Relaxed structures: P-6m2 MoP(10-10) on Pnma NiSi(001)

5 cells of MoP(10-10) on 3 of NiSi(001), with [1-210] along [010]; the film is strained by +3.1% and −3.6% in the plane and +0.9% along its normal. The learned potential PET-MAD placed the film on the substrate, for up to three pairs of terminations. DFT then relaxed up to 6 Å on each side of the interface, with the rest of the substrate held and the rest of the film rigid, and the same atoms of each slab alone.

The interface (25 Mo, 30 Ni, 25 P and 30 Si atoms), relaxed in r2SCAN+rVV10:
110
Lattice="3.3285 0 0 0 15.3269 0 0 0 40.32" pbc="T T F"
Si 2.498 0.936 7.045
Si 2.498 6.045 7.045
Si 2.498 11.154 7.045
Ni 0.832 2.421 7.462
Ni 0.832 7.53 7.462
Ni 0.832 12.639 7.462
Ni 0.833 5.022 8.124
Ni 0.833 10.131 8.124
Ni 0.833 15.24 8.124
Si 2.496 3.463 8.6
Si 2.496 8.572 8.6
Si 2.496 13.681 8.6
Si 0.832 1.612 9.617
Si 0.832 6.721 9.617
Si 0.832 11.83 9.617
Ni 2.496 0.024 10.172
Ni 2.496 5.133 10.172
Ni 2.496 10.242 10.172
Ni 2.496 2.599 10.832
Ni 2.496 7.708 10.832
Ni 2.496 12.816 10.832
Si 0.833 4.193 11.429
Si 0.833 9.302 11.429
Si 0.833 14.411 11.429
Si 2.496 0.914 12.344
Si 2.496 6.023 12.344
Si 2.496 11.132 12.344
Ni 0.832 2.513 12.932
Ni 0.832 7.622 12.932
Ni 0.832 12.731 12.932
Ni 0.832 5.068 13.615
Ni 0.832 10.177 13.615
Ni 0.832 15.286 13.615
Si 2.496 3.469 14.204
Si 2.496 8.578 14.204
Si 2.496 13.687 14.204
Si 0.832 6.758 15.11
Si 0.832 11.864 15.134
Si 0.832 1.629 15.152
Ni 2.496 5.139 15.681
Ni 2.496 10.281 15.728
Ni 2.496 0.023 15.752
Ni 2.496 7.744 16.312
Ni 2.496 2.596 16.422
Ni 2.496 12.766 16.441
Si 0.832 4.175 16.98
Si 0.832 9.355 16.959
Si 0.832 14.341 17.004
Si 2.496 6.096 17.81
Si 2.496 0.994 18.024
Si 2.496 11.034 18.006
Ni 0.832 7.64 18.278
Ni 0.832 12.604 18.586
Ni 0.832 2.634 18.712
Ni 0.832 5.261 19.025
Ni 0.832 15.203 19.083
Ni 0.832 10.008 19.433
Si 2.496 8.021 19.743
Si 2.496 13.749 19.725
Si 2.496 3.906 19.787
P 0.832 11.939 20.98
P 0.832 2.532 21.204
P 0.832 5.633 21.213
P 0.832 15.019 21.307
P 0.832 8.842 21.408
Mo 2.496 7.263 22.24
Mo 2.496 10.369 22.21
Mo 2.496 13.396 22.227
Mo 2.496 4.122 22.312
Mo 2.496 1.123 22.4
P 2.496 5.705 24.148
P 2.496 8.799 24.121
P 2.496 11.847 24.102
P 2.496 2.643 24.219
P 2.496 14.88 24.197
Mo 0.832 1.102 25.11
Mo 0.832 4.186 25.095
Mo 0.832 7.252 25.058
Mo 0.832 10.315 25.051
Mo 0.832 13.36 25.079
P 0.832 2.643 26.963
P 0.832 5.709 26.963
P 0.832 8.774 26.963
P 0.832 11.839 26.963
P 0.832 14.905 26.963
Mo 2.495 1.113 27.894
Mo 2.495 4.178 27.894
Mo 2.495 7.244 27.894
Mo 2.495 10.309 27.894
Mo 2.495 13.374 27.894
P 2.495 2.646 29.781
P 2.495 5.711 29.781
P 2.495 8.777 29.781
P 2.495 11.842 29.781
P 2.495 14.907 29.781
Mo 0.83 1.115 30.711
Mo 0.83 4.181 30.711
Mo 0.83 7.246 30.711
Mo 0.83 10.311 30.711
Mo 0.83 13.377 30.711
P 0.826 2.648 32.631
P 0.826 5.714 32.631
P 0.826 8.779 32.631
P 0.826 11.845 32.631
P 0.826 14.91 32.631
Mo 2.489 1.117 33.327
Mo 2.489 4.183 33.327
Mo 2.489 7.248 33.327
Mo 2.489 10.313 33.327
Mo 2.489 13.379 33.327

The strained slab of P-6m2 MoP(10-10) alone (25 Mo and 25 P atoms), relaxed in r2SCAN+rVV10:
50
Lattice="3.3285 0 0 0 15.3269 0 0 0 25.6" pbc="T T F"
P 0.836 2.723 6.741
P 0.836 5.788 6.741
P 0.836 8.854 6.741
P 0.836 11.919 6.741
P 0.836 14.985 6.741
Mo 2.5 1.19 7.778
Mo 2.5 4.256 7.778
Mo 2.5 7.321 7.778
Mo 2.5 10.386 7.778
Mo 2.5 13.452 7.778
P 2.5 2.723 9.63
P 2.5 5.788 9.63
P 2.5 8.854 9.63
P 2.5 11.919 9.63
P 2.5 14.985 9.63
Mo 0.836 1.19 10.55
Mo 0.836 4.256 10.55
Mo 0.836 7.321 10.55
Mo 0.836 10.386 10.55
Mo 0.836 13.452 10.55
P 0.836 2.723 12.433
P 0.836 5.788 12.433
P 0.836 8.853 12.433
P 0.836 11.919 12.433
P 0.836 14.984 12.433
Mo 2.5 1.192 13.364
Mo 2.5 4.257 13.364
Mo 2.5 7.323 13.364
Mo 2.5 10.388 13.364
Mo 2.5 13.454 13.364
P 2.499 2.725 15.251
P 2.499 5.79 15.251
P 2.499 8.856 15.251
P 2.499 11.921 15.251
P 2.499 14.987 15.251
Mo 0.834 1.194 16.181
Mo 0.834 4.26 16.181
Mo 0.834 7.325 16.181
Mo 0.834 10.39 16.181
Mo 0.834 13.456 16.181
P 0.83 2.728 18.102
P 0.83 5.793 18.102
P 0.83 8.858 18.102
P 0.83 11.924 18.102
P 0.83 14.989 18.102
Mo 2.493 1.196 18.797
Mo 2.493 4.262 18.797
Mo 2.493 7.327 18.797
Mo 2.493 10.393 18.797
Mo 2.493 13.458 18.797
